Relaxed surfaces of Sr2Bi2O5 (Pnma)

Miller indices refer to the conventional cell with roughly a = 14.2 Å, b = 6.2 Å, c = 7.6 Å. A slab's termination, or an adsorbate's site, needn't be the most stable one. Unless it was free, the lattice is the bulk crystal's, which may come from another functional.

A (100) slab (8 Bi, 20 O and 8 Sr atoms), relaxed in r2SCAN+rVV10:
36
Lattice="6.1673 0 0 0 7.6208 0 0 0 29.4285" pbc="T T F"
O 1.542 4.836 7.873
Bi 1.542 2.837 8.362
Bi 1.542 6.784 8.534
O 0.061 2.819 9.787
O 3.023 2.819 9.787
O 0.052 6.682 9.937
O 3.032 6.682 9.937
Sr 4.625 4.743 10.284
Sr 4.625 0.96 10.396
Sr 1.542 2.845 11.881
Sr 1.542 6.654 12.09
O 3.151 4.685 12.421
O 6.1 4.685 12.421
O 3.146 1.003 12.479
O 6.105 1.003 12.479
Bi 4.625 4.819 13.834
Bi 4.625 0.877 13.889
O 4.625 2.856 14.644
O 1.542 6.666 14.785
Bi 1.542 4.688 15.54
Bi 1.542 1.009 15.595
O 0.063 4.814 16.95
O 3.021 4.814 16.95
O 0.068 0.874 17.007
O 3.016 0.874 17.007
Sr 4.625 2.844 17.338
Sr 4.625 6.655 17.548
Sr 1.542 4.77 19.032
Sr 1.542 0.933 19.144
O 3.135 2.872 19.491
O 6.116 2.872 19.491
O 3.144 6.629 19.641
O 6.107 6.629 19.641
Bi 4.625 2.974 20.894
Bi 4.625 6.647 21.066
O 4.625 1.025 21.555

A (112) slab (32 Bi, 80 O and 32 Sr atoms), relaxed in r2SCAN+rVV10:
144
Lattice="14.499 0 0 5.2467 14.56 0 0 0 27.0692" pbc="T T F"
O 15.21 12.704 7.464
O 8.633 5.796 7.601
Bi 7.565 4.075 7.733
Bi 14.64 10.801 7.789
O 7.614 12.582 7.803
O 16.018 5.093 7.941
Bi 14.777 3.492 7.974
Bi 6.384 10.969 7.983
O 16.617 10.208 8.331
O 4.895 7.922 8.476
O 13.338 0.434 8.59
O 12.359 7.368 8.567
O 11.488 14.391 8.589
Sr 3.761 5.662 8.691
Sr 9.79 12.63 8.654
Sr 10.775 5.368 8.777
Sr 17.313 12.725 8.762
O 9.043 3.228 8.937
O 13.336 4.413 9.148
O 6.195 4.905 9.086
Sr 14.586 6.73 9.101
Sr 7.313 7.27 9.058
Sr 13.838 14.039 9.067
Sr 6.421 14.378 9.098
Bi 5.047 1.386 9.201
Bi 11.152 8.801 9.317
O 5.143 12.001 9.255
O 7.596 9.872 9.351
O 1.235 2.402 9.516
Bi 3.55 9.038 9.55
Bi 12.147 1.585 9.716
O 13.903 11.418 9.651
O 3.595 0.036 9.786
O 16.872 7.386 9.848
O 10.829 0.068 9.938
O 9.772 7.423 9.958
O 3.43 4.511 10.788
O 9.767 11.62 10.797
O 10.714 4.423 11.032
O 16.899 11.856 11.044
O 5.827 1.854 11.095
Bi 9.343 2.885 11.225
O 11.99 9.187 11.232
Bi 2.291 2.897 11.311
Bi 8.497 10.045 11.269
Bi 15.476 10.38 11.284
O 13.305 14.08 11.435
O 14.224 6.831 11.482
O 7.091 6.947 11.506
O 6.117 14.178 11.503
Sr 5.847 4.602 11.642
Sr 13.007 4.668 11.838
Sr 12.145 11.795 11.78
Sr 4.789 11.996 11.789
Sr 8.466 13.492 12.054
Sr 9.424 6.277 12.217
Sr 16.64 6.418 12.195
O 7.163 11.277 12.215
O 15.429 4.055 12.322
Sr 15.694 13.736 12.326
O 8.148 4.107 12.385
Bi 14.089 0.872 12.521
Bi 5.691 8.119 12.453
Bi 6.877 0.742 12.575
Bi 13.108 8.088 12.66
O 14.448 11.471 12.66
O 10.631 1.758 12.795
O 16.61 9.032 12.811
O 10.792 13.791 12.931
O 4.53 6.508 12.973
O 11.787 6.594 13.08
O 18.135 13.876 13.093
O 5.476 3.636 13.99
O 4.375 10.914 13.976
O 12.733 3.721 14.096
O 11.718 10.999 14.138
O 0.653 1.197 14.258
O 6.633 8.472 14.275
Bi 4.156 2.142 14.409
O 8.062 13.319 14.409
Bi 17.673 9.358 14.548
Bi 10.387 9.487 14.494
Bi 11.572 2.11 14.617
O 9.115 6.122 14.684
O 16.333 6.175 14.747
Sr 6.817 11.054 14.743
Sr 15.122 3.811 14.875
Sr 7.839 3.952 14.852
O 15.347 13.512 14.855
Sr 14.044 11.298 15.016
Sr 4.256 5.562 15.231
Sr 17.721 12.794 15.281
Sr 10.366 12.995 15.289
Sr 11.417 5.627 15.427
O 10.172 3.283 15.563
O 3.04 3.399 15.587
O 16.394 10.612 15.566
O 9.205 10.709 15.634
Bi 8.766 0.185 15.8
O 5.274 1.043 15.837
Bi 7.92 7.345 15.844
Bi 14.973 7.333 15.759
Bi 7.034 14.409 15.785
O 6.55 5.807 16.037
O 11.436 8.376 15.974
O 5.611 12.933 16.025
O 13.834 5.719 16.281
O 12.743 13.17 16.272
O 7.491 2.807 17.111
O 6.434 10.162 17.132
O 14.89 2.844 17.221
O 13.669 10.194 17.284
Bi 5.116 8.645 17.353
O 8.607 13.371 17.419
Bi 13.714 1.192 17.519
O 16.029 7.827 17.554
O 9.668 0.358 17.719
Bi 6.112 1.429 17.752
O 17.368 12.789 17.814
O 3.927 5.817 17.921
Bi 12.216 8.843 17.868
Sr 9.951 2.96 18.011
Sr 2.678 3.5 17.968
O 11.068 5.324 17.984
Sr 16.089 10.411 17.971
Sr 8.673 10.751 18.002
O 8.221 7.001 18.132
Sr 6.489 4.861 18.292
Sr 5.197 12.065 18.307
Sr 13.503 4.568 18.378
Sr 12.721 12.159 18.415
O 4.905 2.861 18.502
O 3.926 9.796 18.479
O 11.022 10.399 18.48
O 12.369 2.307 18.593
O 0.647 0.022 18.738
O 15.745 5.137 19.128
Bi 2.486 6.738 19.095
Bi 16.126 13.821 19.087
Bi 9.699 6.155 19.336
O 14.896 12.208 19.266
Bi 7.87 13.989 19.28
O 8.631 4.433 19.469
O 7.3 12.086 19.605

A (213) slab (40 Bi, 100 O and 40 Sr atoms), relaxed in r2SCAN+rVV10:
180
Lattice="17.251 0 0 -7.2699 17.3429 0 0 0 27.792" pbc="T T F"
Bi 8.871 5.31 7.443
O 8.134 7.222 7.458
Bi 2.651 8.251 8.152
O 2.138 10.173 8.454
Bi -3.351 11.692 8.517
Sr -0.89 6.262 8.602
O -1.894 8.493 8.687
O -4.431 13.395 8.707
O 7.494 4.716 8.797
O 10.374 5.974 8.777
Sr 9.616 8.498 8.878
Sr 6.295 6.841 9.055
O 1.054 7.523 9.211
O -1.387 12.252 9.24
Bi 6.724 14.62 9.172
O 5.63 16.299 9.268
O 9.168 10.919 9.372
Bi 13.553 7.903 9.459
O 14.257 5.98 9.628
O 4.14 8.069 9.629
Sr -0.132 9.9 9.555
O 1.802 14.101 9.594
Sr 3.11 12.011 9.651
Bi -0.294 17.128 9.918
Bi 7.216 10.723 9.96
O 7.473 8.672 10.143
Sr 10.85 12.509 10.098
O 8.476 15.633 10.09
O 6.291 1.653 10.171
O -4.346 10.958 10.2
Bi 0.613 2.717 10.344
O -0.119 4.671 10.287
Sr -3.805 15.071 10.265
O -5.18 17.21 10.326
O 5.323 13.648 10.422
Bi 0.036 13.461 10.453
Sr 3.565 15.68 10.606
Sr 14.218 0.415 10.74
O 13.204 2.669 10.826
Bi 11.041 5.725 10.756
O 0.974 11.709 10.879
Sr 7.385 3.65 11.009
O 10.537 7.715 11.012
O -1.889 16.401 11.011
Bi 10.362 16.408 11.182
Sr 4.066 1.351 11.283
O 16.237 1.952 11.316
O 6.261 5.957 11.328
O -5.983 14.58 11.344
O 1.305 16.993 11.345
Sr 14.852 4.34 11.437
Bi 11.36 2.192 11.49
O 13.745 8.286 11.525
O 3.82 10.731 11.548
Sr 0.885 6.62 11.645
Bi 4.422 8.781 11.652
O 9.37 5.089 11.774
O -0.318 8.852 11.779
O 11.891 0.235 11.886
O 1.947 2.806 11.981
O 7.211 11.242 12.006
Sr 8.228 7.34 12.148
Bi 4.513 5.294 12.192
Bi -2.536 11.707 12.173
O -3.081 13.699 12.203
Sr 11.635 9.588 12.253
O 5.175 3.364 12.377
O 10.353 11.795 12.382
O 2.67 8.166 12.527
O -1.4 6.299 12.774
Sr 4.969 12.591 12.833
Bi -1.932 8.265 12.909
Sr 1.391 10.417 12.881
Bi 8.143 14.621 12.877
O 3.6 14.807 12.933
O 7.592 16.607 12.862
O 8.165 2.318 13.062
Bi 8.88 0.42 13.296
O 9.212 9.257 13.378
O -4.069 11.202 13.423
Sr -1.974 15.593 13.432
O 11.517 2.957 13.462
Bi 8.731 11.223 13.493
O 4.12 0.546 13.586
O -0.845 11.731 13.647
Sr -5.34 13.442 13.572
O 1.414 5.39 13.711
Sr 15.929 1.315 13.835
O 14.739 3.536 13.771
Bi 1.857 14.169 13.796
Bi 2.135 3.509 13.996
O 6.504 14.142 14.021
Sr 5.313 16.362 13.957
O 4.837 5.946 14.145
O 2.577 12.288 14.081
Sr 9.331 4.236 14.22
O -0.129 17.131 14.206
Bi 12.511 6.455 14.299
O 9.726 14.72 14.33
Sr 5.966 2.085 14.36
O 8.06 6.475 14.369
O 12.03 8.42 14.414
Bi -4.888 17.257 14.496
O -4.173 15.359 14.73
O 13.651 1.07 14.93
O 0.391 2.87 14.859
Bi 13.1 3.056 14.915
Sr 2.6 7.26 14.911
Bi 5.924 9.412 14.883
Sr -0.978 5.086 14.959
O 5.392 11.378 15.018
O 1.321 9.511 15.265
O 10.89 5.882 15.41
O -1.184 14.313 15.415
Sr 9.608 8.09 15.539
O 7.073 3.978 15.589
Bi 6.527 5.971 15.619
Sr -4.236 10.338 15.644
Bi -0.521 12.383 15.6
O 14.032 6.435 15.786
O 2.045 14.871 15.811
O 16.622 0.099 15.906
O 4.31 8.825 16.013
O 11.872 12.588 16.018
Bi -0.43 8.896 16.14
Sr 3.107 11.057 16.148
O 0.172 6.946 16.244
O 7.498 9.391 16.267
Bi 9.883 15.485 16.302
O 2.686 0.684 16.447
O 9.974 3.097 16.448
Sr 6.391 13.337 16.355
O -2.27 11.72 16.464
O 5.006 15.726 16.476
Sr -0.075 16.327 16.509
Bi 10.881 1.269 16.61
O 5.881 1.277 16.781
O 10.706 9.963 16.78
Sr -3.393 14.028 16.783
O 3.018 5.968 16.913
Bi 10.202 11.952 17.036
O 8.039 15.009 16.966
Sr 7.025 17.262 17.052
Sr 0.426 1.997 17.186
Bi 3.955 4.216 17.339
O -1.331 4.029 17.37
Bi 3.379 14.961 17.448
O 9.171 0.467 17.466
Sr 7.797 2.606 17.527
O 4.111 13.006 17.505
O 8.338 6.72 17.592
O -3.482 9.006 17.649
O -2.3 16.024 17.621
O 12.767 2.044 17.702
Sr 10.393 5.169 17.694
Bi 14.027 6.954 17.832
Bi 4.286 0.549 17.874
Sr 0.882 5.666 18.141
O 2.19 3.576 18.198
Sr 4.124 7.777 18.237
O -0.148 9.609 18.163
O 6.986 11.697 18.164
Bi 7.69 9.774 18.333
O 12.075 6.759 18.42
O 15.613 1.378 18.525
Bi 14.519 3.057 18.62
O 5.378 5.426 18.552
O 2.938 10.154 18.581
Sr -2.303 10.836 18.737
Sr 11.627 9.179 18.914
O 10.869 11.703 19.015
O -3.503 12.961 18.995
O 8.423 4.283 19.085
O 5.886 9.184 19.105
Sr 4.882 11.416 19.19
Bi 7.342 5.985 19.275
O 1.854 7.504 19.338
Bi 1.341 9.426 19.64
O -4.143 10.455 20.334
Bi -4.88 12.367 20.349

A (210) slab (24 Bi, 60 O and 24 Sr atoms), relaxed in r2SCAN+rVV10:
108
Lattice="7.6208 0 0 0 18.805 0 0 0 28.2585" pbc="T T F"
O 0.475 8.556 7.862
O 3.336 17.959 7.862
Sr 6.807 6.521 8.045
Sr 4.624 15.923 8.045
Sr 2.719 7.541 8.134
Sr 1.091 16.944 8.134
O 6.587 3.997 8.217
O 4.844 13.4 8.217
O 0.117 0.341 8.443
O 3.694 9.743 8.443
Bi 0.949 3.507 8.722
O 1.314 5.557 8.656
O 4.548 5.95 8.68
Bi 2.862 12.909 8.722
O 2.496 14.959 8.656
O 6.883 15.353 8.68
Bi 4.578 3.89 8.806
Bi 6.853 13.292 8.806
Bi 4.222 0.141 9.412
Bi 7.209 9.543 9.412
O 6.811 7.683 10.284
O 4.62 17.086 10.284
Bi 0.484 0.429 10.422
Bi 3.326 9.831 10.422
O 2.567 0.945 10.493
O 1.243 10.347 10.493
O 2.84 7.809 10.551
O 0.971 17.212 10.551
O 0.86 3.596 10.772
O 4.788 3.839 10.829
O 2.95 12.998 10.772
O 6.644 13.241 10.829
Sr 1.064 6.174 11.199
Sr 2.746 15.577 11.199
Sr 4.806 6.427 11.308
Sr 6.625 15.829 11.308
Sr 2.852 2.901 12.3
Sr 0.959 12.304 12.3
Sr 6.669 3.067 12.43
Sr 4.762 12.47 12.43
O 6.78 5.581 12.638
O 4.652 14.983 12.638
O 2.885 5.467 12.73
O 0.926 14.869 12.73
O 4.794 8.366 13.122
O 6.637 17.769 13.122
O 4.828 1.691 13.283
O 6.603 11.093 13.283
O 0.921 1.56 13.357
O 2.89 10.962 13.357
Bi 6.766 9.072 13.474
Bi 4.665 18.474 13.474
Bi 2.798 8.917 13.587
Bi 1.013 18.32 13.587
Bi 6.608 5.733 14.672
Bi 4.823 15.135 14.672
Bi 2.956 5.578 14.785
Bi 0.854 14.981 14.785
O 6.7 3.688 14.902
O 4.731 13.09 14.902
O 2.792 3.557 14.976
O 1.018 12.959 14.976
O 0.983 6.284 15.136
O 2.827 15.687 15.136
O 6.695 9.184 15.528
O 4.736 18.586 15.528
O 2.969 9.07 15.62
O 0.841 18.472 15.62
Sr 0.952 2.18 15.829
Sr 2.859 11.583 15.829
Sr 4.769 2.346 15.958
Sr 6.662 11.749 15.958
Sr 0.996 8.223 16.951
Sr 2.815 17.626 16.951
Sr 4.875 8.476 17.06
Sr 6.557 17.879 17.06
O 2.833 1.409 17.429
O 0.977 10.811 17.429
O 6.761 1.652 17.486
O 4.671 11.054 17.486
O 6.65 6.841 17.707
O 4.781 16.243 17.707
O 5.053 4.303 17.765
Bi 7.137 4.819 17.836
O 6.378 13.705 17.765
Bi 4.294 14.222 17.836
O 3.001 6.967 17.975
O 0.81 16.369 17.975
Bi 3.398 5.107 18.846
Bi 0.412 14.509 18.846
Bi 3.043 1.358 19.453
Bi 6.672 1.741 19.537
Bi 0.767 10.76 19.453
Bi 4.759 11.143 19.537
O 0.738 8.7 19.579
O 5.125 9.093 19.603
O 3.073 18.102 19.579
O 6.307 18.496 19.603
O 7.504 4.907 19.815
O 3.927 14.31 19.815
O 1.034 1.251 20.042
O 2.776 10.653 20.042
Sr 6.53 7.109 20.124
Sr 4.902 16.512 20.124
Sr 2.996 8.129 20.213
Sr 0.814 17.532 20.213
O 4.285 6.094 20.397
O 7.146 15.497 20.397

A (212) slab (32 Bi, 80 O and 32 Sr atoms), relaxed in r2SCAN+rVV10 with the first 67 atoms held:
144
Lattice="14.499 0 0 -4.0056 15.605 0 0 0 28.2851" pbc="T T F"
Sr 4.824 10.191 11.638
O 4.587 4.55 11.739
O 11.785 4.666 11.689
Bi -1.399 6.234 11.658
O -1.201 12.366 11.71
O 6.099 12.404 11.831
O -3.423 14.709 11.928
O 2.182 7.073 11.963
O 7.159 9.379 12.06
O 5.478 1.512 12.202
O 12.677 1.628 12.152
O -0.04 9.417 12.18
Bi 0.158 15.549 12.233
Sr 8.434 11.592 12.253
Sr 1.199 11.733 12.342
Bi 7.481 15.586 12.381
Sr 0.578 1.565 13.043
Bi 4.784 13.406 13.037
Sr 7.814 1.725 13.091
O 10.776 11.718 13.127
Bi -2.392 13.27 13.105
O 9.05 3.964 13.226
O 3.588 11.759 13.242
O 1.861 3.85 13.271
O 6.808 6.249 13.368
O 1.203 14.187 13.471
O 2.967 0.867 13.613
O 10.156 0.981 13.569
O 4.424 8.677 13.597
Sr 4.203 3.106 13.748
Bi 10.403 7.166 13.734
O 11.734 8.718 13.712
Sr 11.439 3.266 13.796
Bi 3.227 7.029 13.803
Bi 0.53 4.85 14.458
Sr 6.813 8.703 14.498
O 6.538 3.319 14.638
Bi 7.853 4.887 14.606
Sr -0.423 8.844 14.587
O -0.66 3.203 14.688
O 8.051 11.019 14.659
O 0.852 11.057 14.78
O 11.434 5.727 14.911
O 5.83 13.363 14.877
O 1.912 8.032 15.009
O 7.43 0.281 15.1
O 9.213 8.07 15.129
O 0.232 0.165 15.15
Sr 3.187 10.245 15.201
Bi 9.41 14.202 15.182
Sr 10.451 10.386 15.29
Bi 2.234 14.24 15.33
Sr 9.83 0.218 15.992
Sr 2.567 0.378 16.04
Bi -0.462 12.06 15.985
O 5.529 10.372 16.076
Bi 6.861 11.923 16.054
O 11.114 2.504 16.219
O 3.803 2.617 16.175
O -1.659 10.412 16.191
O 1.561 4.902 16.317
O 10.456 12.84 16.42
O -0.823 7.33 16.546
O 0.903 15.239 16.517
O 8.214 15.125 16.562
Sr 13.456 1.76 16.697
O 6.487 7.371 16.661
Bi 6.367 10.218 7.708
O 7.453 11.919 7.771
Bi -1.402 8.926 8.393
Sr 9.681 11.444 8.826
O 3.743 13.759 8.782
Bi 2.735 1.525 8.949
O 7.823 9.297 8.889
O 0.26 10.112 8.869
Sr 2.649 11.411 8.863
O -2.543 10.496 8.956
O -3.184 13.437 8.996
O 3.584 3.333 9.129
Bi 9.507 1.313 9.21
O 5.037 10.851 9.156
O 4.746 0.544 9.32
Sr -1.043 12.462 9.343
O 10.813 2.855 9.408
Sr 6.218 13.188 9.491
Bi 10.117 14.699 10.031
Bi 2.394 14.753 9.979
O 1.269 13.028 10.06
Sr 5.765 2.909 10.187
Sr 13.043 3.041 10.25
O -1.875 7.832 10.182
O 8.725 13.195 10.348
O 7.161 5.047 10.431
O 1.406 1.989 10.515
O -0.15 5.093 10.525
O 6.419 15.545 10.524
O 8.185 2.126 10.558
Bi 8.428 8.478 10.71
Bi 1.167 8.586 10.734
Sr 9.404 4.34 10.853
Sr 2.208 4.524 10.916
O 9.727 10.023 10.883
O 2.525 10.138 10.871
Bi 5.824 6.163 11.468
Sr -2.438 10.018 11.612
Sr 6.179 1.919 16.734
Bi 12.332 5.796 16.841
Bi 5.175 5.71 16.897
Sr 1.605 7.354 17.339
O 1.231 1.913 17.45
Bi 9.78 3.444 17.466
O 8.6 1.779 17.611
Bi 2.593 3.455 17.625
Sr 8.764 7.787 17.555
O 2.842 9.774 17.675
O 11.071 7.097 17.793
O 9.258 10.234 17.786
O 0.565 12.014 17.857
O 3.911 6.823 17.996
O 5.596 14.387 18.038
Sr -1.895 8.96 18.066
Sr 5.21 9 18.127
Bi 4.441 12.702 18.163
O -1.695 14.435 18.15
O 5.609 3.979 18.299
Bi -3.066 12.853 18.318
Sr 0.809 14.504 18.782
O 0.294 8.968 18.868
Sr 7.929 14.681 18.93
O 6.074 11.456 18.999
Bi 1.557 10.545 19.063
O 6.051 1.075 19.23
O 13.221 1.289 19.213
O 10.914 3.416 19.199
Sr 1.093 0.609 19.425
O 7.332 8.761 19.362
O 3.116 13.691 19.403
O 10.203 14.034 19.391
Sr 8.383 0.297 19.533
O 3.296 1.932 19.512
Bi 8.064 10.626 19.464
Bi 5.132 2.738 19.991
O 10.618 0.567 20.406
Bi 11.881 2.153 20.525

A (012) slab (32 Bi, 80 O and 32 Sr atoms), relaxed in r2SCAN+rVV10:
144
Lattice="14.499 0 0 0 14.1945 0 0 0 28.3983" pbc="T T F"
O 13.701 1.167 7.45
O 10.154 13.172 7.911
O 6.201 1.039 7.957
Bi 9.067 11.438 8.015
O 2.596 12.979 7.983
Bi 13.079 2.943 8.174
Bi 4.946 2.607 8.354
Bi 1.25 11.515 8.395
Sr 8.386 0.527 8.623
Sr 1.29 0.829 8.704
Sr 4.808 13.338 8.675
O 0.56 3.435 8.839
Sr 12.323 13.773 8.765
O 10.442 10.189 9.068
O 7.657 12.456 9.241
O 3.657 1.349 9.335
O 14.043 8.578 9.294
O 3.274 5.811 9.351
O 14.496 12.821 9.38
O 7.104 8.249 9.481
O 10.798 5.934 9.558
O 12.249 1.918 9.804
Bi 12.623 9.94 9.89
O 5.932 3.451 10.01
Bi 9.533 4.429 10.027
Bi 5.814 9.726 9.951
Sr 5.718 6.179 10.13
Sr 2.03 8.001 10.136
O 2.231 10.653 10.058
Bi 2.021 4.416 10.169
Sr 9.413 7.967 10.173
Sr 12.988 6.512 10.274
O 8.163 5.714 10.845
O 4.483 8.385 10.803
O 8.202 1.246 10.852
O 0.789 5.89 10.882
O 4.496 12.816 10.969
O 0.86 1.192 11.113
O 11.777 8.537 11.078
O 11.735 13.047 11.081
Bi 13.994 2.618 11.734
Bi 6.953 2.655 11.713
O 6.699 10.528 11.73
Sr 3.228 0.73 11.782
Bi 3.264 11.366 11.785
Bi 10.369 11.663 11.785
Sr 6.918 13.197 11.758
Sr 10.599 1.056 11.904
O 10.303 3.708 11.882
Sr 14.105 13.353 11.888
O 5.635 1.236 12.372
O 5.44 5.789 12.523
O 1.976 12.795 12.487
O 12.613 5.944 12.608
O 1.764 8.325 12.569
O 9.003 8.398 12.553
O 9.243 13.115 12.676
O 12.916 1.232 12.779
Bi 4.154 4.347 13.224
Sr 7.786 6.314 13.294
Sr 4.134 7.86 13.263
Bi 0.453 9.74 13.289
Sr 0.526 6.125 13.408
Bi 7.79 9.822 13.391
O 0.609 3.412 13.48
Bi 11.455 4.505 13.477
Sr 11.373 8.091 13.472
O 11.381 10.821 13.498
O 6.457 8.424 14.046
O 2.938 5.735 14.101
O 2.85 1.248 14.151
O 10.115 5.88 14.179
O 13.793 8.346 14.248
O 6.528 12.977 14.219
O 13.705 12.832 14.297
O 10.186 1.327 14.352
Sr 5.27 0.994 14.926
O 5.262 3.724 14.9
O 1.535 10.51 14.918
Bi 5.188 11.602 14.922
Bi 8.853 2.724 15.007
Sr 1.618 13.222 14.99
Sr 12.509 0.763 15.135
Bi 1.691 2.643 15.109
Sr 8.857 13.411 15.104
Bi 12.489 11.444 15.174
O 3.727 8.33 15.62
O 7.4 6.018 15.722
O 0.38 1.228 15.83
O 7.64 1.301 15.846
O 4.03 13.041 15.79
O 0.168 5.697 15.912
O 11.203 12.886 15.875
O 11.008 8.333 16.026
Sr 2.538 6.256 16.51
Sr 6.044 8.153 16.494
O 6.34 10.805 16.516
Bi 13.379 4.269 16.614
Bi 6.274 4.566 16.613
Sr 9.725 6.099 16.641
Sr 13.415 7.828 16.616
O 9.944 3.43 16.668
Bi 2.649 9.715 16.665
Bi 9.69 9.753 16.685
O 4.866 1.44 17.321
O 4.908 5.95 17.318
O 1.284 8.289 17.285
O 12.147 5.718 17.429
O 8.441 8.343 17.546
O 1.355 12.987 17.517
O 12.16 1.288 17.596
O 8.48 12.811 17.554
Sr 3.655 13.609 18.124
Sr 7.23 0.87 18.225
Bi 0.123 11.513 18.23
Sr 0.114 0.904 18.262
O 14.412 3.556 18.34
Sr 10.925 13.277 18.269
Bi 10.829 2.628 18.448
O 10.711 10.548 18.388
Bi 7.11 11.526 18.371
Bi 4.02 2.843 18.508
O 4.394 9.015 18.594
O 5.845 13.032 18.84
O 9.539 1.151 18.918
O 2.147 5.724 19.018
O 13.369 12.908 19.047
O 2.6 1.481 19.105
O 12.986 8.446 19.063
O 8.986 5.359 19.157
O 6.201 3.092 19.33
Sr 4.32 6.675 19.633
O 1.584 10.532 19.559
Sr 11.835 6.24 19.723
Sr 0.854 7.926 19.694
Sr 8.257 7.624 19.776
Bi 0.894 4.418 20.004
Bi 11.697 9.704 20.044
Bi 3.564 10.04 20.224
Bi 7.576 4.341 20.384
O 14.047 5.882 20.415
O 10.442 8.136 20.441
O 6.489 6.074 20.487
O 2.942 8.265 20.948

A (011) slab (24 Bi, 60 O and 24 Sr atoms), relaxed in r2SCAN+rVV10 with the first 52 atoms held:
108
Lattice="9.8037 0 0 0 14.1945 0 0 0 30.8143" pbc="T T F"
O 8.14 1.243 12.329
O 3.238 5.854 12.329
Sr 5.684 0.765 12.402
Sr 0.782 6.332 12.402
Bi 0.841 9.838 12.45
Bi 5.742 11.453 12.45
O 3.242 1.328 12.494
O 8.144 5.769 12.494
O 9.628 8.425 13.526
O 4.727 12.866 13.526
Bi 2.226 2.741 13.571
Bi 7.128 4.356 13.571
Sr 7.186 7.862 13.618
Sr 2.284 13.43 13.618
O 4.73 8.341 13.691
O 9.632 12.951 13.691
Sr 8.667 0.93 14.816
O 6.125 1.243 14.819
O 1.385 1.328 14.789
O 3.772 3.466 14.822
O 8.674 3.632 14.822
O 6.287 5.769 14.789
O 1.223 5.854 14.819
Sr 3.765 6.167 14.816
Bi 3.694 9.743 14.759
Bi 8.596 11.549 14.759
Sr 0.324 8.028 15.998
O 2.866 8.341 15.995
O 7.606 8.425 16.026
O 5.219 10.563 15.993
O 0.317 10.729 15.993
O 2.704 12.866 16.026
O 7.768 12.951 15.995
Sr 5.226 13.264 15.998
Bi 5.297 2.645 16.056
Bi 0.395 4.452 16.056
O 4.26 1.243 17.123
O 9.162 5.854 17.123
Sr 1.804 0.765 17.196
Sr 6.706 6.332 17.196
Bi 6.765 9.838 17.244
Bi 1.863 11.453 17.244
O 9.166 1.328 17.288
O 4.264 5.769 17.288
O 5.749 8.425 18.32
O 0.847 12.866 18.32
Bi 8.15 2.741 18.365
Bi 3.248 4.356 18.365
Sr 3.307 7.862 18.412
Sr 8.208 13.43 18.412
O 0.851 8.341 18.485
O 5.752 12.951 18.485
O 7.263 0.822 8.055
O 2.361 6.276 8.055
Bi 6.305 2.481 8.626
Bi 1.404 4.616 8.626
Sr 1.027 7.91 9.015
O 8.504 8.188 8.96
O 3.602 13.104 8.96
Sr 5.929 13.381 9.015
Bi 7.575 9.721 9.88
Bi 2.673 11.571 9.88
O 5.208 1.352 10.007
O 7.642 3.418 10
O 2.74 3.68 10
O 0.306 5.745 10.007
Sr 2.725 1.011 10.093
Sr 7.627 6.086 10.093
O 0.33 1.169 10.226
O 5.232 5.928 10.226
O 9.181 10.522 11.051
O 4.279 10.77 11.051
Bi 9.196 2.656 11.233
Bi 4.294 4.441 11.233
O 1.765 8.442 11.244
O 6.667 12.849 11.244
Sr 4.259 7.944 11.292
O 6.729 8.483 11.254
O 1.827 12.808 11.254
Sr 9.161 13.348 11.292
Sr 4.731 0.847 19.522
Sr 9.633 6.251 19.522
O 7.225 1.345 19.57
O 2.262 1.386 19.561
O 7.164 5.711 19.561
O 2.324 5.752 19.57
Bi 9.598 9.753 19.581
Bi 4.696 11.539 19.581
O 9.613 3.425 19.763
O 4.711 3.673 19.763
O 8.66 8.266 20.589
O 3.759 13.026 20.589
Sr 6.265 8.108 20.722
Sr 1.363 13.183 20.722
O 3.783 8.449 20.808
O 1.349 10.515 20.815
O 6.251 10.777 20.815
O 8.685 12.842 20.808
Bi 1.416 2.624 20.935
Bi 6.318 4.473 20.935
Sr 7.963 0.813 21.799
Sr 3.061 6.284 21.799
O 0.486 1.091 21.854
O 5.388 6.006 21.854
Bi 2.685 9.578 22.188
Bi 7.587 11.714 22.188
O 1.728 7.919 22.76
O 6.63 13.373 22.76

A (010) slab (16 Bi, 40 O and 16 Sr atoms), relaxed in r2SCAN+rVV10:
72
Lattice="7.6208 0 0 0 14.1945 0 0 0 27.6148" pbc="T T F"
O 1.306 0.5 8.294
O 2.505 7.598 8.294
O 5.18 0.862 8.416
O 6.252 7.959 8.416
Bi 2.008 2.348 8.744
Bi 1.802 9.445 8.744
O 0.157 3.424 8.924
O 3.653 10.522 8.924
Bi 5.797 2.605 9.327
Sr 0.62 6.333 9.253
Sr 4.465 6.57 9.322
Bi 5.634 9.702 9.327
Sr 3.19 13.43 9.253
Sr 6.966 13.667 9.322
O 2.684 1.62 10.608
O 1.127 8.718 10.608
O 2.624 5.714 10.729
O 1.187 12.811 10.729
O 6.683 1.47 10.803
O 6.41 5.942 10.819
O 4.748 8.568 10.803
O 5.022 13.039 10.819
O 4.743 3.653 12.247
Bi 2.716 4.291 12.222
Bi 6.694 4.467 12.214
O 6.689 10.751 12.247
Bi 1.094 11.388 12.222
Bi 4.737 11.565 12.214
Sr 0.944 0.81 12.308
Sr 4.758 0.982 12.335
Sr 2.866 7.908 12.308
Sr 6.673 8.079 12.335
O 2.888 5.756 13.675
O 6.609 5.841 13.74
O 0.923 12.853 13.675
O 4.823 12.939 13.74
O 2.798 1.256 13.874
O 6.698 1.342 13.94
O 1.012 8.353 13.874
O 4.733 8.439 13.94
Sr 0.948 6.115 15.28
Sr 4.755 6.287 15.307
Sr 2.863 13.213 15.28
Sr 6.677 13.384 15.307
Bi 2.884 2.63 15.401
Bi 6.527 2.807 15.392
O 0.932 3.444 15.368
Bi 0.927 9.727 15.401
Bi 4.904 9.904 15.392
O 2.878 10.541 15.368
O 2.599 1.156 16.796
O 2.873 5.627 16.812
O 1.211 8.253 16.796
O 0.938 12.724 16.812
O 6.434 1.383 16.886
O 4.997 8.481 16.886
O 6.494 5.477 17.006
O 4.937 12.574 17.006
Sr 0.655 0.527 18.293
Bi 1.987 4.492 18.288
Sr 3.156 7.624 18.293
Bi 1.824 11.59 18.288
Sr 4.431 0.764 18.362
Sr 7 7.861 18.362
O 3.968 3.673 18.691
O 7.463 10.77 18.691
Bi 5.818 4.749 18.87
Bi 5.613 11.846 18.87
O 1.369 6.235 19.199
O 2.441 13.333 19.199
O 5.116 6.597 19.321
O 6.315 13.694 19.321
